Relaxed structures from a DFT study of CH2F2 adsorbed on hydroxylated α-Al2O3(0001), with 15.3 bridging OH per nm²

They can include metastable forms and reference structures, such as a clean host or a free molecule. Learned potentials proposed many of the starting structures, and made any amorphous part.

The free adsorbate (1 C, 2 F and 2 H atoms), relaxed in r2SCAN+rVV10:
5
pbc="F F F"
C 0.068 0.038 -0.015
H 0.97 -0.477 -0.355
H 0.195 1.117 0.091
F -0.302 -0.478 1.186
F -0.931 -0.199 -0.906

A slab (49 Al, 1 C, 2 F, 23 H and 84 O atoms), relaxed in r2SCAN+rVV10 with the first 35 atoms held:
159
Lattice="12.5758 0 0 -6.2879 10.891 0 0 0 24" pbc="T T F"
Al 0.001 0 5
Al 8.085 1.556 5
Al 3.594 3.112 5
Al -0.897 4.668 5
Al 7.187 6.224 5
Al 2.696 7.78 5
Al -1.796 9.335 5
O 11.002 0.59 5.137
O 1.299 1.069 5.137
O 3.871 1.453 5.137
O 6.511 2.146 5.137
O 9.383 2.625 5.137
O -0.621 3.009 5.137
O 2.019 3.702 5.137
O 4.892 4.181 5.137
O 7.464 4.565 5.137
O -2.472 5.258 5.137
O 0.401 5.737 5.137
O 2.972 6.121 5.137
O 5.612 6.814 5.137
O -4.091 7.293 5.137
O -1.519 7.677 5.137
O 1.121 8.369 5.137
O 3.994 8.848 5.137
O 6.565 9.233 5.137
O -3.37 9.925 5.137
O -0.498 10.404 5.137
O 2.074 10.789 5.137
Al 5.391 1.038 6.002
Al 0.899 2.594 6.002
Al 8.984 4.149 6.002
Al 4.492 5.705 6.002
Al 0.001 7.261 6.002
Al -4.49 8.817 6.002
Al 3.594 10.373 6.002
Al 2.696 0.519 6.28
Al 10.78 2.075 6.281
Al 6.289 3.631 6.281
Al 1.797 5.188 6.281
Al -2.694 6.743 6.281
Al 5.39 8.298 6.281
Al 0.899 9.854 6.281
O 4.275 0.065 7.281
O 6.789 0.559 7.278
O 9.598 0.933 7.279
O -0.216 1.622 7.282
O 2.298 2.116 7.279
O 5.107 2.488 7.277
O 7.869 3.177 7.281
O 10.383 3.67 7.278
O 0.615 4.044 7.28
O 3.375 4.732 7.281
O 5.89 5.227 7.277
O 8.699 5.6 7.279
O -1.114 6.289 7.28
O 1.399 6.783 7.277
O 4.208 7.156 7.278
O 6.97 7.845 7.28
O -3.092 8.339 7.278
O -0.283 8.712 7.278
O 2.479 9.401 7.28
O 4.992 9.895 7.279
O -4.774 10.269 7.279
Al 3.596 3.111 8.148
Al -0.897 4.668 8.149
Al 8.087 1.555 8.152
Al 7.186 6.222 8.151
Al 2.696 7.778 8.153
Al -1.795 9.333 8.15
Al -6.287 10.889 8.151
Al 5.39 1.037 8.61
Al 0.895 2.595 8.611
Al 8.979 4.15 8.612
Al 4.488 5.707 8.613
Al -0.001 7.262 8.612
Al -4.495 8.816 8.611
Al 3.591 10.373 8.613
O 8.36 0.122 9.463
O 11.187 0.479 9.47
O 1.113 0.967 9.468
O 3.87 1.676 9.462
O 6.693 2.034 9.469
O 9.197 2.52 9.466
O -0.62 3.232 9.469
O 2.195 3.584 9.48
O 4.706 4.073 9.46
O 7.461 4.789 9.463
O -2.288 5.145 9.465
O 0.215 5.632 9.465
O 2.968 6.345 9.461
O 5.797 6.703 9.466
O 8.299 7.188 9.466
O -1.522 7.9 9.462
O 1.305 8.258 9.467
O 3.808 8.744 9.467
O 6.565 9.457 9.464
O -3.187 9.812 9.467
O -0.685 10.299 9.466
Al 2.696 0.515 10.375
Al 10.779 2.073 10.39
Al 6.29 3.63 10.392
Al 1.798 5.189 10.393
Al -2.695 6.74 10.386
Al 5.391 8.297 10.39
Al 0.901 9.852 10.387
Al 12.555 0.021 10.724
Al 8.061 1.577 10.723
Al 3.577 3.13 10.715
Al -0.921 4.686 10.716
Al 7.164 6.244 10.723
Al 2.673 7.799 10.726
Al -1.817 9.352 10.722
O 6.933 0.444 11.605
H 4.842 0.588 11.64
O 9.602 1.1 11.569
O -0.423 1.541 11.634
O 2.475 1.99 11.64
O 5.111 2.663 11.577
O 7.662 3.099 11.627
O -2.047 3.556 11.608
O 0.609 4.235 11.609
O 3.175 4.655 11.606
O 6.033 5.115 11.603
H 3.926 5.271 11.644
O 8.706 5.767 11.565
O -1.321 6.21 11.624
O 1.551 6.669 11.612
H -0.571 6.829 11.641
O 4.217 7.323 11.563
O 6.765 7.766 11.628
O -2.944 8.223 11.609
O -0.276 8.876 11.565
O 2.271 9.322 11.627
O 5.142 9.78 11.609
O -4.764 10.439 11.567
O -2.212 10.879 11.626
H 0.323 2.161 11.671
H 8.413 3.715 11.65
H 7.519 8.379 11.651
H 3.024 9.937 11.652
H 7.315 0.164 12.44
H 2.971 1.615 12.375
H -1.65 3.278 12.436
H -2.552 7.937 12.438
H 5.526 9.492 12.44
H 9.767 1.36 12.475
H 5.25 2.956 12.478
H 0.681 4.673 12.46
H 6.392 4.846 12.452
H 8.874 6.015 12.474
H 1.919 6.401 12.459
H 4.386 7.542 12.479
H -0.099 9.114 12.474
H -4.607 10.711 12.47
H 2.297 3.447 13.48
F 1.981 5.232 14.33
C 2.546 3.98 14.396
F 3.898 4.133 14.472
H 2.202 3.513 15.322

A slab (49 Al, 1 C, 2 F, 23 H and 84 O atoms), relaxed in r2SCAN+rVV10 with the first 35 atoms held:
159
Lattice="12.5758 0 0 -6.2879 10.891 0 0 0 24" pbc="T T F"
Al 0.001 0 5
Al 8.085 1.556 5
Al 3.594 3.112 5
Al -0.897 4.668 5
Al 7.187 6.224 5
Al 2.696 7.78 5
Al -1.796 9.335 5
O 11.002 0.59 5.137
O 1.299 1.069 5.137
O 3.871 1.453 5.137
O 6.511 2.146 5.137
O 9.383 2.625 5.137
O -0.621 3.009 5.137
O 2.019 3.702 5.137
O 4.892 4.181 5.137
O 7.464 4.565 5.137
O -2.472 5.258 5.137
O 0.401 5.737 5.137
O 2.972 6.121 5.137
O 5.612 6.814 5.137
O -4.091 7.293 5.137
O -1.519 7.677 5.137
O 1.121 8.369 5.137
O 3.994 8.848 5.137
O 6.565 9.233 5.137
O -3.37 9.925 5.137
O -0.498 10.404 5.137
O 2.074 10.789 5.137
Al 5.391 1.038 6.002
Al 0.899 2.594 6.002
Al 8.984 4.149 6.002
Al 4.492 5.705 6.002
Al 0.001 7.261 6.002
Al -4.49 8.817 6.002
Al 3.594 10.373 6.002
Al 2.696 0.519 6.281
Al 10.78 2.075 6.281
Al 6.289 3.631 6.281
Al 1.797 5.187 6.281
Al -2.694 6.743 6.281
Al 5.391 8.299 6.281
Al 0.899 9.854 6.28
O 4.275 0.065 7.28
O 6.789 0.559 7.277
O 9.598 0.933 7.279
O -0.216 1.622 7.281
O 2.297 2.116 7.278
O 5.106 2.489 7.278
O 7.869 3.177 7.28
O 10.383 3.671 7.278
O 0.615 4.045 7.28
O 3.376 4.733 7.281
O 5.89 5.227 7.278
O 8.699 5.601 7.279
O -1.114 6.289 7.28
O 1.399 6.783 7.279
O 4.208 7.156 7.279
O 6.97 7.845 7.281
O -3.092 8.338 7.278
O -0.283 8.712 7.279
O 2.479 9.4 7.28
O 4.992 9.895 7.279
O -4.775 10.268 7.279
Al -0.897 4.667 8.149
Al 2.696 7.779 8.15
Al 8.085 1.554 8.15
Al 3.595 3.11 8.15
Al 7.188 6.222 8.153
Al -1.796 9.334 8.151
Al -6.286 10.89 8.152
Al 5.388 1.038 8.611
Al 0.896 2.594 8.612
Al 8.979 4.15 8.612
Al 4.49 5.705 8.611
Al -0.003 7.263 8.611
Al -4.494 8.817 8.612
Al 3.591 10.374 8.612
O 8.361 0.12 9.463
O 11.186 0.478 9.469
O 1.112 0.965 9.467
O 3.866 1.676 9.459
O 6.698 2.033 9.462
O 9.199 2.521 9.465
O -0.62 3.234 9.466
O 2.2 3.59 9.475
O 4.703 4.074 9.465
O 7.46 4.788 9.464
O -2.288 5.146 9.467
O 0.215 5.634 9.466
O 2.971 6.344 9.466
O 5.795 6.702 9.468
O 8.297 7.187 9.467
O -1.522 7.899 9.464
O 1.305 8.258 9.468
O 3.808 8.744 9.466
O 6.564 9.456 9.464
O -3.187 9.813 9.466
O -0.684 10.299 9.465
Al 2.696 0.517 10.389
Al 10.781 2.074 10.388
Al 6.289 3.627 10.388
Al 1.797 5.186 10.384
Al -2.696 6.741 10.388
Al 5.393 8.297 10.386
Al 0.899 9.854 10.388
Al 12.555 0.021 10.724
Al 8.064 1.577 10.721
Al 3.577 3.124 10.721
Al -0.922 4.688 10.717
Al 7.162 6.24 10.727
Al 2.674 7.804 10.719
Al -1.819 9.355 10.721
O 6.936 0.445 11.607
O 9.604 1.099 11.568
O -0.422 1.543 11.63
O 2.454 2 11.616
O 5.12 2.65 11.554
O 7.659 3.096 11.626
O -2.043 3.556 11.61
O 0.618 4.223 11.583
O 3.181 4.657 11.629
O 6.027 5.112 11.6
H 3.942 5.265 11.629
O 8.705 5.764 11.566
O -1.321 6.209 11.629
O 1.553 6.668 11.613
H -0.575 6.832 11.647
O 4.212 7.326 11.572
O 6.763 7.763 11.629
O -2.946 8.222 11.607
O -0.278 8.878 11.569
O 2.272 9.322 11.629
O 5.143 9.778 11.612
O -4.769 10.437 11.57
O -2.221 10.874 11.624
H 4.817 0.601 11.651
H 0.334 2.153 11.658
H 8.407 3.716 11.655
H 7.518 8.376 11.65
H 3.022 9.94 11.651
H 7.323 0.168 12.441
H 2.841 1.7 12.443
H -1.643 3.267 12.434
H 1.969 6.392 12.432
H -2.56 7.943 12.44
H 5.547 9.494 12.435
H 9.767 1.362 12.474
H 5.343 2.823 12.469
H 0.726 4.566 12.469
H 6.355 4.83 12.456
H 8.872 6.008 12.476
H 4.378 7.609 12.47
H -0.118 9.147 12.473
H -4.596 10.697 12.475
H 3.23 3.881 13.673
F 5.062 3.573 14.421
F 3.467 2.05 14.467
C 3.706 3.396 14.529
H 3.395 3.754 15.512

A slab (49 Al, 1 C, 2 F, 23 H and 84 O atoms), relaxed in r2SCAN+rVV10 with the first 35 atoms held:
159
Lattice="12.5758 0 0 -6.2879 10.891 0 0 0 24" pbc="T T F"
Al 0.001 0 5
Al 8.085 1.556 5
Al 3.594 3.112 5
Al -0.897 4.668 5
Al 7.187 6.224 5
Al 2.696 7.78 5
Al -1.796 9.335 5
O 11.002 0.59 5.137
O 1.299 1.069 5.137
O 3.871 1.453 5.137
O 6.511 2.146 5.137
O 9.383 2.625 5.137
O -0.621 3.009 5.137
O 2.019 3.702 5.137
O 4.892 4.181 5.137
O 7.464 4.565 5.137
O -2.472 5.258 5.137
O 0.401 5.737 5.137
O 2.972 6.121 5.137
O 5.612 6.814 5.137
O -4.091 7.293 5.137
O -1.519 7.677 5.137
O 1.121 8.369 5.137
O 3.994 8.848 5.137
O 6.565 9.233 5.137
O -3.37 9.925 5.137
O -0.498 10.404 5.137
O 2.074 10.789 5.137
Al 5.391 1.038 6.002
Al 0.899 2.594 6.002
Al 8.984 4.149 6.002
Al 4.492 5.705 6.002
Al 0.001 7.261 6.002
Al -4.49 8.817 6.002
Al 3.594 10.373 6.002
Al 2.696 0.52 6.281
Al 10.78 2.075 6.281
Al 6.288 3.631 6.281
Al 1.798 5.187 6.281
Al -2.694 6.742 6.28
Al 5.39 8.298 6.281
Al 0.899 9.854 6.281
O 4.273 0.065 7.282
O 6.788 0.559 7.277
O 9.597 0.933 7.279
O -0.216 1.622 7.28
O 2.297 2.115 7.277
O 5.106 2.489 7.278
O 7.869 3.177 7.28
O 10.382 3.671 7.278
O 0.615 4.045 7.278
O 3.377 4.733 7.281
O 5.891 5.227 7.278
O 8.7 5.601 7.279
O -1.114 6.289 7.28
O 1.399 6.783 7.279
O 4.209 7.156 7.279
O 6.97 7.845 7.282
O -3.092 8.339 7.279
O -0.283 8.711 7.277
O 2.479 9.4 7.28
O 4.993 9.894 7.278
O -4.775 10.268 7.28
Al 0.001 0 8.149
Al -1.794 9.334 8.149
Al 8.085 1.554 8.151
Al 3.595 3.11 8.152
Al -0.897 4.666 8.15
Al 7.187 6.222 8.151
Al 2.697 7.778 8.152
Al 5.386 1.039 8.613
Al 0.897 2.595 8.611
Al 8.979 4.149 8.611
Al 4.489 5.706 8.613
Al 0 7.261 8.61
Al -4.495 8.818 8.611
Al 3.589 10.373 8.612
O 8.359 0.121 9.463
O 11.186 0.478 9.465
O 1.113 0.965 9.465
O 3.866 1.677 9.461
O 6.695 2.035 9.466
O 9.197 2.52 9.465
O -0.624 3.232 9.462
O 2.204 3.591 9.467
O 4.706 4.077 9.467
O 7.463 4.79 9.464
O -2.288 5.145 9.467
O 0.213 5.631 9.466
O 2.97 6.345 9.463
O 5.797 6.703 9.47
O 8.299 7.19 9.468
O -1.52 7.899 9.462
O 1.303 8.258 9.469
O 3.807 8.744 9.466
O 6.566 9.456 9.469
O -3.195 9.808 9.48
O -0.684 10.296 9.46
Al 2.696 0.521 10.393
Al 10.779 2.073 10.386
Al 6.289 3.63 10.39
Al 1.799 5.185 10.387
Al -2.694 6.739 10.374
Al 5.389 8.297 10.39
Al 0.9 9.854 10.392
Al 12.552 0.019 10.715
Al 8.062 1.576 10.723
Al 3.572 3.132 10.726
Al -0.919 4.685 10.722
Al 7.165 6.244 10.724
Al 2.671 7.801 10.723
Al -1.813 9.354 10.715
O 6.932 0.448 11.603
H 4.824 0.603 11.644
O 9.604 1.099 11.565
O -0.423 1.542 11.624
O 2.449 2.001 11.612
H 0.327 2.162 11.641
O 5.115 2.655 11.563
O 7.663 3.098 11.628
O -2.046 3.555 11.609
O 0.622 4.208 11.565
O 3.169 4.655 11.627
O 6.04 5.113 11.609
O 8.71 5.771 11.566
O -1.314 6.211 11.626
O 1.543 6.667 11.605
H -0.548 6.812 11.64
O 4.213 7.323 11.569
O 6.763 7.765 11.634
O -2.915 8.213 11.64
O -0.278 8.887 11.577
O 2.272 9.322 11.627
O 5.139 9.78 11.607
O -4.781 10.459 11.61
O -2.215 10.878 11.607
H 8.417 3.711 11.651
H 3.922 5.269 11.652
H 7.509 8.385 11.671
H 3.023 9.938 11.65
H -1.654 3.27 12.438
H 6.424 4.824 12.44
H 1.925 6.388 12.44
H -2.418 7.838 12.375
H 5.535 9.502 12.436
H 1.577 0.01 12.459
H 7.291 0.178 12.451
H 9.772 1.347 12.473
H 2.817 1.733 12.459
H 5.284 2.874 12.479
H 0.8 4.445 12.474
H 8.868 6.042 12.47
H 4.377 7.583 12.475
H -0.141 9.178 12.479
H -3.13 9.659 13.469
F 2.861 0.553 14.327
C -2.882 10.182 14.391
F -1.529 10.314 14.481
H -3.242 9.715 15.31

A slab (49 Al, 1 C, 2 F, 23 H and 84 O atoms), relaxed in r2SCAN+rVV10 with the first 35 atoms held:
159
Lattice="12.5758 0 0 -6.2879 10.891 0 0 0 24" pbc="T T F"
Al 0.001 0 5
Al 8.085 1.556 5
Al 3.594 3.112 5
Al -0.897 4.668 5
Al 7.187 6.224 5
Al 2.696 7.78 5
Al -1.796 9.335 5
O 11.002 0.59 5.137
O 1.299 1.069 5.137
O 3.871 1.453 5.137
O 6.511 2.146 5.137
O 9.383 2.625 5.137
O -0.621 3.009 5.137
O 2.019 3.702 5.137
O 4.892 4.181 5.137
O 7.464 4.565 5.137
O -2.472 5.258 5.137
O 0.401 5.737 5.137
O 2.972 6.121 5.137
O 5.612 6.814 5.137
O -4.091 7.293 5.137
O -1.519 7.677 5.137
O 1.121 8.369 5.137
O 3.994 8.848 5.137
O 6.565 9.233 5.137
O -3.37 9.925 5.137
O -0.498 10.404 5.137
O 2.074 10.789 5.137
Al 5.391 1.038 6.002
Al 0.899 2.594 6.002
Al 8.984 4.149 6.002
Al 4.492 5.705 6.002
Al 0.001 7.261 6.002
Al -4.49 8.817 6.002
Al 3.594 10.373 6.002
Al 2.696 0.519 6.281
Al 10.78 2.076 6.281
Al 6.289 3.631 6.281
Al 1.797 5.187 6.281
Al -2.694 6.742 6.281
Al 5.391 8.298 6.281
Al 0.899 9.854 6.281
O 4.276 0.065 7.281
O 6.79 0.559 7.278
O 9.598 0.932 7.28
O -0.218 1.621 7.281
O 2.297 2.115 7.277
O 5.106 2.489 7.278
O 7.868 3.178 7.28
O 10.382 3.671 7.277
O 0.614 4.045 7.278
O 3.377 4.733 7.28
O 5.89 5.227 7.278
O 8.7 5.601 7.278
O -1.114 6.289 7.281
O 1.399 6.783 7.279
O 4.208 7.157 7.28
O 6.97 7.845 7.281
O -3.092 8.338 7.279
O -0.283 8.712 7.279
O 2.479 9.401 7.282
O 4.992 9.895 7.279
O -4.774 10.267 7.277
Al 0.003 -0.001 8.148
Al 8.086 1.556 8.149
Al 3.593 3.11 8.151
Al -0.897 4.666 8.152
Al 7.188 6.221 8.15
Al 2.696 7.777 8.151
Al -1.794 9.334 8.152
Al 5.386 1.038 8.611
Al 0.895 2.595 8.613
Al 8.982 4.151 8.611
Al 4.488 5.704 8.611
Al -0.002 7.261 8.613
Al -4.491 8.817 8.61
Al 3.59 10.374 8.611
O 8.363 0.121 9.469
O 11.178 0.473 9.48
O 1.113 0.961 9.46
O 3.868 1.677 9.463
O 6.694 2.034 9.465
O 9.197 2.521 9.465
O -0.625 3.233 9.461
O 2.204 3.591 9.466
O 4.705 4.076 9.465
O 7.461 4.788 9.462
O -2.288 5.146 9.467
O 0.214 5.632 9.467
O 2.971 6.346 9.464
O 5.796 6.701 9.467
O 8.298 7.187 9.466
O -1.521 7.901 9.463
O 1.306 8.259 9.47
O 3.808 8.746 9.468
O 6.564 9.455 9.462
O -3.188 9.814 9.469
O -0.684 10.3 9.466
Al 2.697 0.518 10.392
Al 10.781 2.077 10.392
Al 6.288 3.629 10.386
Al 1.798 5.186 10.389
Al -2.692 6.741 10.387
Al 5.391 8.295 10.375
Al 0.898 9.853 10.39
Al 12.559 0.019 10.715
Al 8.061 1.575 10.715
Al 3.571 3.132 10.723
Al -0.92 4.688 10.726
Al 7.165 6.241 10.722
Al 2.674 7.8 10.724
Al -1.82 9.357 10.723
O 6.936 0.444 11.607
H 4.82 0.604 11.65
O 9.592 1.123 11.609
O -0.418 1.543 11.607
O 2.44 2.004 11.603
H 0.333 2.159 11.643
O 5.113 2.655 11.565
O 7.662 3.098 11.624
O -2.042 3.557 11.612
H 8.412 3.718 11.641
O 0.624 4.211 11.563
O 3.172 4.654 11.628
O 6.039 5.111 11.609
O 8.707 5.764 11.565
O -1.323 6.21 11.627
O 1.549 6.669 11.609
O 4.219 7.327 11.566
O 6.771 7.767 11.626
O -2.948 8.223 11.605
H 7.536 8.368 11.64
O -0.279 8.879 11.569
O 2.272 9.32 11.634
O 5.17 9.77 11.64
O -4.77 10.443 11.577
O -2.219 10.878 11.627
H 3.925 5.267 11.651
H -0.57 6.825 11.652
H 3.018 9.941 11.671
H 7.333 0.167 12.436
H 6.43 4.826 12.438
H 1.933 6.38 12.44
H -2.566 7.943 12.44
H 5.665 9.395 12.375
H 9.664 1.563 12.459
H 2.799 1.734 12.451
H 5.281 2.903 12.473
H -1.674 3.289 12.458
H 0.793 4.428 12.479
H 8.884 6.002 12.474
H 4.376 7.599 12.47
H -0.114 9.139 12.475
H -4.632 10.734 12.479
H 11.253 0.331 13.476
F 10.959 2.118 14.329
C 11.504 0.858 14.396
F 0.282 0.99 14.48
H 11.148 0.394 15.318
